Relaxed structures: amorphous Si95B5 oxynitride with 5% N

A learned potential made each cell by melting and quenching, and DFT then relaxed it at 0 K.

A cell of the glass, with its volume free (BN3O63Si33), relaxed in r2SCAN+rVV10:
100
Lattice="11.079 0 0 0 11.079 0 0 0 11.079" pbc="T T T"
Si 0.81 0.889 0.175
O 5.178 5.849 0.307
O 5.152 8.463 0.28
O 8.891 8.901 0.362
O 7.864 4.423 0.599
O 0.313 9.015 0.705
Si 10.062 10.021 0.677
O 4.678 1.082 0.804
O 1.496 6.755 0.793
O 1.947 11.011 0.762
O 7.098 1.981 1.049
N 9.778 6.307 1.024
O 0.675 4.352 1.133
Si 5.569 7.173 1.18
Si 8.724 7.658 1.42
O 2.952 2.888 1.532
Si 0.321 5.904 1.521
O 7.156 7.206 1.501
O 0.519 1.809 1.671
Si 7.855 3.227 1.736
Si 1.44 3.225 1.972
N 9.66 10.941 1.954
Si 3.974 1.741 2.105
O 9.354 2.737 2.05
O 3.332 9.29 2.067
Si 2.321 10.519 2.253
Si 10.015 1.318 2.508
O 4.669 7.137 2.546
O 3.079 0.688 2.936
O 9.188 8.119 2.866
O 5.068 2.221 3.145
O 0.669 6.051 3.11
O 7.211 3.567 3.198
Si 3.866 8.35 3.272
O 1.142 10.102 3.28
O 1.469 3.615 3.539
O 10.064 1.34 4.135
Si 5.963 3.091 4.149
Si 1.442 5.12 4.201
O 2.523 8.066 4.159
O 4.932 9.132 4.169
Si 9.295 8.458 4.416
O 5.116 4.372 4.528
Si 1.268 9.05 4.522
O 2.928 5.601 4.66
O 10.901 8.349 4.745
O 8.893 9.988 4.723
B 5.699 9.7 5.125
O 5.912 11.035 5.086
O 8.197 7.472 5.156
Si 9.476 0.321 5.266
Si 4.353 5.411 5.45
O 0.491 5.04 5.48
O 6.228 2.374 5.593
O 5.471 6.603 5.579
O 1.746 9.856 5.855
O 8.257 0.971 6.072
Si 6.808 7.426 6.053
O 6.297 8.97 6.118
Si 6.66 0.903 6.176
O 10.627 0.067 6.338
O 3.952 4.9 6.939
Si 0.202 5.565 6.961
O 0.071 7.164 7.024
Si 0.875 10.577 7.016
O 9.915 4.88 7.455
O 7.251 6.926 7.521
O 6.26 0.337 7.668
O 1.592 0.69 7.799
O 1.474 5.282 7.912
O 2.525 2.957 8.051
Si 2.868 4.521 8.086
O 0.549 9.498 8.152
O 10.886 2.655 8.318
Si 10.892 8.093 8.308
O 9.32 8.327 8.413
Si 1.288 2.066 8.571
N 8.133 3.082 8.587
Si 9.662 3.718 8.576
Si 7.905 7.684 8.798
Si 6.156 10.387 8.945
O 6.027 4.961 9.038
O 7.011 9.014 9.038
O 4.607 9.882 9.149
Si 6.748 3.548 9.193
O 4.578 7.21 9.19
O 3.474 4.874 9.546
O 0.378 7.431 9.657
Si 4.811 5.727 9.811
O 5.727 2.603 9.985
O 9.923 4.513 10.006
O 8.105 6.55 9.986
Si 4.212 8.576 10.026
O 1.417 1.911 10.195
O 6.583 0.147 10.269
O 2.636 8.609 10.372
O 10.639 0.077 10.632
Si 8.936 5.424 10.892
Si 1.231 8.017 10.904
Si 6.032 1.412 11.073

A cell of the glass, with its volume free (B2N4O63Si33), relaxed in r2SCAN+rVV10:
102
Lattice="11.5169 0 0 0 11.5169 0 0 0 11.5169" pbc="T T T"
O 1.239 7.586 0.035
Si 11.15 2.335 0.22
O 10.836 5.685 0.161
Si 1.754 0.305 0.42
O 1.918 10.207 0.504
N 0.027 0.684 0.576
O 6.114 3.157 0.644
O 10.966 9.54 0.768
Si 0.979 8.937 0.883
N 8.503 4.631 1.095
Si 7.552 3.384 1.34
Si 10.141 4.841 1.368
Si 10.579 10.998 1.406
O 8.988 11.419 1.444
O 10.958 3.382 1.453
O 2.353 1.127 1.677
O 7.93 2.165 2.305
O 1.387 8.539 2.37
Si 8.079 0.576 2.635
O 10.517 5.72 2.674
O 6.558 0.024 2.765
O 10.957 10.779 2.998
Si 2.725 1.683 3.137
O 4.347 1.557 3.16
O 2.218 3.216 3.426
Si 5.253 0.323 3.687
O 4.28 10.558 3.777
Si 1.56 8.057 3.868
O 8.868 0.341 4.039
O 2.708 6.895 3.963
Si 10.895 6.091 4.183
O 2.058 0.767 4.338
O 0.124 7.519 4.373
Si 10.154 10.916 4.404
Si 1.318 3.662 4.731
O 0.501 5.024 4.664
O 5.005 5.808 4.792
O 2.105 9.3 4.769
O 0.225 2.477 4.955
O 9.493 6.184 4.998
Si 3.651 9.751 5.028
Si 3.896 6.928 5.07
O 4.565 8.402 5.094
O 9.643 9.549 5.143
O 5.717 0.673 5.204
O 5.215 3.226 5.175
O 7.296 4.67 5.219
Si 0.87 1.069 5.442
O 11.204 11.507 5.486
Si 5.729 4.67 5.667
O 2.312 3.648 6.041
Si 8.608 5.234 5.956
Si 5.398 1.946 6.135
O 3.689 10.535 6.446
O 9.673 4.139 6.523
O 3.263 6.7 6.528
Si 9.538 9.374 6.755
O 1.542 1.288 6.909
O 4.08 1.886 7.071
O 6.698 2.143 7.07
Si 2.586 2.514 7.19
O 5.354 4.767 7.261
O 7.96 5.903 7.279
O 8.77 10.74 7.28
O 8.503 8.292 7.398
O 10.962 8.864 7.392
O 11.031 6.135 7.476
O 6.039 10.12 7.469
Si 4.451 10.175 7.841
Si 10.415 4.665 7.871
Si 3.202 7.314 8.015
Si 0.036 7.537 8.139
O 1.641 7.638 8.216
Si 7.426 10.513 8.205
O 4.014 8.682 8.275
Si 7.461 1.798 8.429
O 9.061 2.096 8.399
O 0.044 3.657 8.356
O 2.461 3.17 8.674
Si 5.105 5.126 8.842
B 8.267 8.302 8.783
Si 8.029 5.801 8.9
O 7.098 0.348 8.973
O 3.899 6.197 8.964
O 4.106 11.225 9.021
N 9.277 4.673 9.199
O 6.519 5.646 9.426
O 7.791 9.432 9.359
Si 1.198 3.782 9.498
O 8.466 7.212 9.528
Si 8.91 3.094 9.724
O 11.091 7.4 9.679
N 7.2 2.82 9.786
O 4.747 3.913 9.862
B 3.872 0.606 10.039
O 1.284 5.332 10.006
O 4.879 1.431 10.497
O 2.621 0.674 10.615
Si 5.705 2.824 10.592
O 0.838 2.854 10.77
Si 0.356 6.474 10.76
O 9.74 2.424 10.925

A cell of the glass, with its volume free (B3N3O64Si32), relaxed in r2SCAN+rVV10:
102
Lattice="11.5072 0 0 0 11.5072 0 0 0 11.5072" pbc="T T T"
Si 9.607 4.247 0.066
O 1.539 10.534 0.145
O 8.862 5.673 0.169
Si 3.067 11.028 0.282
Si 1.153 4.207 0.458
O 11.078 4.311 0.703
O 1.781 5.657 0.849
Si 8.77 7.122 0.834
O 5.557 7.738 0.803
O 3.927 9.784 0.911
O 8.806 3.217 1.026
Si 8.814 1.618 1.057
O 7.449 10.157 1.095
O 3.193 0.811 1.219
O 1.802 3.013 1.328
O 10.188 7.564 1.431
O 7.398 1.163 1.719
O 9.98 0.86 1.898
O 7.762 7.219 2.094
Si 2.313 1.762 2.198
Si 1.767 6.326 2.327
Si 6.189 7.395 2.282
O 1.022 7.752 2.433
Si 7.287 11.194 2.36
O 10.804 9.831 2.528
O 3.961 4.368 2.743
B 4.293 5.679 2.713
O 5.613 5.97 2.734
O 3.333 6.654 2.684
Si 10.995 8.232 2.672
O 1.034 0.973 2.783
Si 10.066 11.189 3.024
O 5.879 11.047 3.098
O 1.08 5.183 3.27
O 5.806 8.485 3.378
O 8.506 10.868 3.383
O 3.201 2.137 3.508
B 0.738 0.461 4.025
Si 5.302 9.854 4.037
Si 3.753 3.523 4.102
O 10.537 7.726 4.145
O 3.699 10.008 4.111
O 10.926 0.192 4.299
O 1.718 0.136 4.884
O 5.165 3.336 4.888
Si 1.172 4.792 4.857
O 2.75 4.368 5.066
O 0.328 3.534 5.394
Si 2.844 10.633 5.359
O 5.92 9.968 5.541
O 0.633 6.134 5.578
Si 10.827 7.099 5.632
O 7.339 4.691 5.809
Si 5.929 4.008 6.129
O 9.48 6.346 6.117
O 2.165 9.368 6.098
O 3.926 11.458 6.271
O 11.303 8.238 6.678
Si 5.418 10.969 6.699
O 4.871 5.181 6.827
Si 8.072 5.877 6.811
O 6.516 0.644 6.921
Si 0.272 3.103 7.009
N 6.969 7.069 7.143
Si 1.027 9.127 7.236
N 0.879 1.653 7.377
O 10.223 3.342 7.428
N 5.773 3.082 7.604
O 0.411 10.492 7.725
O 1.09 4.356 7.769
Si 5.562 6.594 7.756
O 4.249 7.539 7.886
Si 6.653 1.724 8.14
O 8.386 4.983 8.155
O 5.207 10.288 8.178
Si 0.27 0.494 8.311
Si 4.825 4.266 8.34
O 8.09 2.304 8.516
Si 9.109 3.591 8.53
O 1.817 8.45 8.495
O 10.156 0.508 8.743
O 3.44 3.71 8.858
Si 2.024 4.517 9.049
Si 3.037 7.531 8.973
O 5.44 5.558 9.112
O 2.454 6.066 9.257
O 6.052 0.909 9.467
Si 5.234 11.027 9.596
O 1.001 0.377 9.817
O 9.67 3.75 10.046
O 8.314 10.431 9.983
Si 9.59 11.462 10.125
O 1.388 3.938 10.4
O 3.711 8.119 10.355
O 3.847 11.263 10.356
O 5.9 9.707 10.599
B 0.591 11.029 10.786
O 10.776 10.665 10.936
O 8.976 1.125 11.044
Si 7.57 9.58 11.111
O 8.173 8.105 11.171
Si 4.666 8.734 11.459

A cell of the glass, with its volume free (BN3O63Si33), relaxed in r2SCAN+rVV10:
100
Lattice="11.3437 0 0 0 11.3437 0 0 0 11.3437" pbc="T T T"
Si 10.335 2.943 0.254
O 0.294 7.791 0.27
Si 1.015 0.923 0.454
O 9.26 1.731 0.506
O 2.968 9.094 0.497
O 11.107 11.241 0.726
O 6.031 5.759 0.773
O 7.957 8.319 1.167
Si 9.751 0.478 1.433
O 10.791 3.721 1.57
O 8.716 10.659 1.827
O 1.781 1.271 1.861
Si 0.138 7.592 1.866
Si 2.63 8.995 2.064
O 10.393 8.692 2.321
Si 8.814 9.095 2.293
Si 5.847 5.632 2.354
O 11.028 6.15 2.377
O 1.651 7.753 2.419
O 1.794 10.23 2.643
O 5.839 4.059 2.689
O 10.279 1.146 2.79
O 4.033 8.849 2.831
Si 11.024 4.626 2.852
O 4.5 6.288 3.003
O 7.116 6.37 3.045
O 8.026 2.437 3.104
Si 1.923 0.369 3.23
O 1.02 4.178 3.64
Si 6.604 3.036 3.658
O 9.747 4.413 3.786
O 5.599 1.815 3.935
Si 4.326 7.66 3.88
N 8.2 8.749 3.86
O 3.346 0.468 3.997
Si 10.524 0.831 4.337
O 3.272 2.998 4.331
Si 8.898 3.161 4.326
Si 7.192 7.416 4.279
O 0.795 0.646 4.381
O 5.714 7.976 4.623
Si 4.167 1.692 4.652
O 9.731 10.865 4.829
Si 1.975 3.79 4.869
N 7.407 3.77 5.001
O 3.137 7.629 4.959
O 9.879 2.112 5.103
Si 8.94 9.512 5.206
O 2.507 5.109 5.621
O 7.612 6.562 5.596
O 10.08 8.478 5.707
O 1.251 2.893 6.022
Si 7.768 5.017 6.085
O 4.494 1.547 6.239
O 9.358 4.784 6.284
O 7.729 9.824 6.266
Si 2.8 8.079 6.47
O 1.273 8.638 6.56
Si 11.136 8.047 6.842
O 7.228 1.102 6.862
O 11.299 6.434 6.914
O 3.866 9.218 6.879
Si 3.084 5.239 7.127
O 4.639 4.838 7.172
Si 5.667 1.364 7.358
Si 10.344 5.236 7.446
Si 7.338 10.896 7.437
O 7.132 4.771 7.539
O 2.957 6.808 7.479
Si 1.137 3.123 7.633
O 11.12 3.923 7.943
N 5.597 11.061 7.977
O 2.33 4.152 8.078
Si 5.756 4.311 8.214
O 10.468 8.61 8.201
Si 4.085 10.193 8.16
O 2.673 11.041 8.237
O 5.627 2.681 8.324
O 1.12 1.717 8.394
O 8.627 10.727 8.445
O 9.477 5.804 8.686
Si 9.899 9.868 9.047
Si 1.38 0.262 9.057
O 11.251 10.825 9.118
O 4.087 9.28 9.492
O 5.67 5.07 9.638
O 1.933 7.642 9.917
Si 10.02 5.561 10.184
O 0.269 5.945 10.159
O 6.93 7.429 10.253
O 9.18 9.112 10.322
Si 3.321 8.284 10.488
O 1.919 0.321 10.601
O 9.757 4.017 10.561
Si 5.76 6.339 10.645
B 0.845 7.124 10.56
O 4.321 7.05 10.73
Si 8.317 7.89 10.994
O 0.382 2.26 11.118
O 9.208 6.544 11.157

A cell of the glass, with its volume free (B2N4O63Si33), relaxed in r2SCAN+rVV10:
102
Lattice="11.3667 0 0 0 11.3667 0 0 0 11.3667" pbc="T T T"
O 2.254 7.714 0.046
Si 10.841 9.88 0.199
O 5.381 2.508 0.268
Si 5.622 0.9 0.385
Si 6.351 3.749 0.616
Si 1.741 9.132 0.645
O 5.647 5.221 0.719
O 9.79 10.879 0.92
O 7.056 0.345 0.964
Si 8.653 0.662 1.025
O 4.413 0.23 1.222
O 0.247 8.959 1.351
O 11.166 5.474 1.547
O 2.906 9.766 1.535
O 6.907 3.233 2.048
B 3.735 10.75 2.031
Si 5.066 5.725 2.151
O 3.808 6.792 2.283
O 8.832 1.349 2.485
O 4.48 4.277 2.679
O 9.196 3.902 2.766
O 1.815 4.269 2.817
Si 8.116 2.709 2.949
Si 0.614 5.343 2.914
O 6.315 6.384 2.98
O 9.341 6.644 3.207
O 1.319 6.766 3.249
O 3.859 10.838 3.395
Si 2.881 6.988 3.648
O 5.272 8.663 3.605
Si 3.209 4.18 3.66
Si 9.393 5.125 3.779
Si 6.378 7.583 4.112
O 10.976 5.006 4.154
O 10.852 8.604 4.214
O 7.852 8.292 4.299
O 3.117 2.767 4.449
Si 9.413 7.787 4.359
N 2.641 8.546 4.429
Si 4.138 9.567 4.368
O 7.575 2.577 4.473
N 3.39 5.641 4.618
O 0.667 1.469 4.803
O 8.242 5.024 4.921
Si 0.956 8.866 4.91
O 5.66 4.304 5.255
O 9.7 0 5.384
Si 1.873 2.404 5.408
Si 7.196 3.862 5.404
O 0.856 10.381 5.405
O 5.725 6.907 5.454
Si 11.269 0.313 5.692
Si 4.767 5.602 5.65
O 4.827 10.003 5.726
O 1.193 3.825 5.831
O 9.685 7.116 5.819
O 7.307 11.064 5.777
B 8.499 0.261 6.083
O 0.787 7.959 6.504
O 10.031 3.326 6.564
Si 6.193 10.199 6.68
O 2.385 1.728 6.799
O 7.464 3.504 6.945
Si 0.078 3.997 6.988
Si 10.718 7.034 7.02
O 8.587 1.136 7.143
O 4.249 5.435 7.168
O 0.037 0.748 7.258
O 11.258 5.562 7.327
N 6.976 8.901 7.299
Si 8.782 2.696 7.422
O 3.357 7.847 7.619
O 5.413 11.092 7.836
Si 1.221 1.644 7.947
Si 1.846 8.335 7.854
O 1.602 9.885 8.145
O 0.653 3.141 8.259
Si 4.209 6.575 8.307
O 10.129 7.75 8.293
O 5.684 6.923 8.73
Si 6.662 8.244 8.761
O 9.04 2.989 8.958
O 1.235 7.437 9.038
O 1.737 0.934 9.275
Si 5.104 10.625 9.342
Si 1.972 10.723 9.531
O 3.372 6.071 9.603
O 7.911 7.652 9.65
O 3.527 10.385 9.746
Si 9.485 7.737 9.79
O 5.86 9.273 9.784
O 5.599 0.495 10.217
Si 2.006 6.629 10.238
Si 8.949 3.145 10.54
O 9.944 9.11 10.487
O 1.081 5.404 10.687
O 10.064 6.523 10.689
O 7.581 3.907 10.942
N 1.05 10.238 10.865
O 10.259 3.938 11.025
O 8.993 1.681 11.195
Si 10.957 5.342 11.325

A cell of the glass, with its volume free (BN3O63Si33), relaxed in r2SCAN+rVV10:
100
Lattice="11.3312 0 0 0 11.3312 0 0 0 11.3312" pbc="T T T"
Si 10.914 1.868 0.184
O 11.174 0.279 0.254
Si 1.077 10.576 0.327
O 7.679 4.139 0.633
O 3.97 8.737 0.61
O 0.552 9.08 0.71
O 9.409 2.026 0.766
O 2.483 6.531 0.84
Si 10.664 8.003 0.787
O 0.683 2.727 1.023
Si 3.594 5.32 1.182
O 9.333 8.759 1.347
O 2.14 11.141 1.429
Si 8.749 3.297 1.508
O 9.964 4.347 1.558
Si 3.426 7.633 1.661
O 2.91 4.008 1.793
O 10.989 6.779 1.818
O 4.444 6.398 2.133
Si 1.52 3.312 2.303
Si 10.645 5.37 2.571
O 7.437 10.071 2.702
Si 8.654 9.013 2.784
Si 1.8 0.36 2.927
O 8.067 2.766 2.86
O 2.905 8.497 2.901
O 1.977 1.959 3.103
O 0.253 11.286 3.131
N 0.653 4.52 3.22
O 7.924 7.679 3.348
O 9.433 5.61 3.642
O 5.011 9.909 3.802
O 9.801 9.466 3.859
O 9.34 0.675 4.034
O 6.674 0.797 4.03
Si 8.063 1.668 4.036
Si 6.495 10.507 3.955
O 2.663 10.884 4.032
Si 3.464 9.482 4.065
Si 10.492 10.891 4.233
Si 8.285 6.465 4.314
O 6.955 5.709 4.822
O 2.079 6.256 4.809
Si 1.041 4.961 4.879
O 7.082 9.859 5.334
O 8.225 2.486 5.413
O 1.927 3.694 5.402
O 3.193 8.657 5.436
O 8.97 7.132 5.731
O 11.242 10.787 5.674
N 11.039 5.207 5.815
O 4.515 6.483 5.758
Si 3.006 7.081 5.845
Si 5.925 5.813 6.09
O 1.831 1.205 6.297
Si 10.433 6.489 6.552
Si 1.996 2.773 6.705
O 5.668 4.34 6.704
O 8.545 0.166 6.793
Si 7.484 10.274 6.844
Si 8.397 1.798 6.856
O 0.22 7.647 6.91
Si 0.89 11.326 6.855
O 6.71 6.792 7.153
Si 8.182 7.405 7.281
O 3.423 3.078 7.385
O 2.399 6.872 7.363
O 8.184 8.982 7.535
O 6.981 2.005 7.572
O 9.613 2.484 7.642
O 1.835 10.206 7.569
O 6.155 10.605 7.685
O 0.846 3.087 7.807
B 1.091 6.948 7.758
Si 4.647 3.939 7.915
N 9.432 6.575 8.01
O 11.321 0.599 8.063
Si 11.001 2.153 8.405
O 4.361 5.333 8.696
O 0.546 6.296 8.882
O 3.933 11.285 8.859
Si 2.681 10.235 8.951
Si 6.66 2.222 9.126
O 5.312 3.085 9.122
Si 5.507 10.954 9.126
O 3.335 8.788 9.312
Si 10.309 6.345 9.459
O 7.926 2.972 9.75
O 6.337 0.816 9.831
O 6.83 5.352 9.836
O 10.933 2.378 9.986
Si 5.236 5.629 10.035
O 9.521 5.064 10.135
O 5.63 9.727 10.158
O 1.752 10.615 10.202
O 5.221 7.198 10.28
Si 8.036 4.447 10.405
Si 4.511 8.6 10.425
O 10.323 7.471 10.625
O 4.54 4.864 11.284
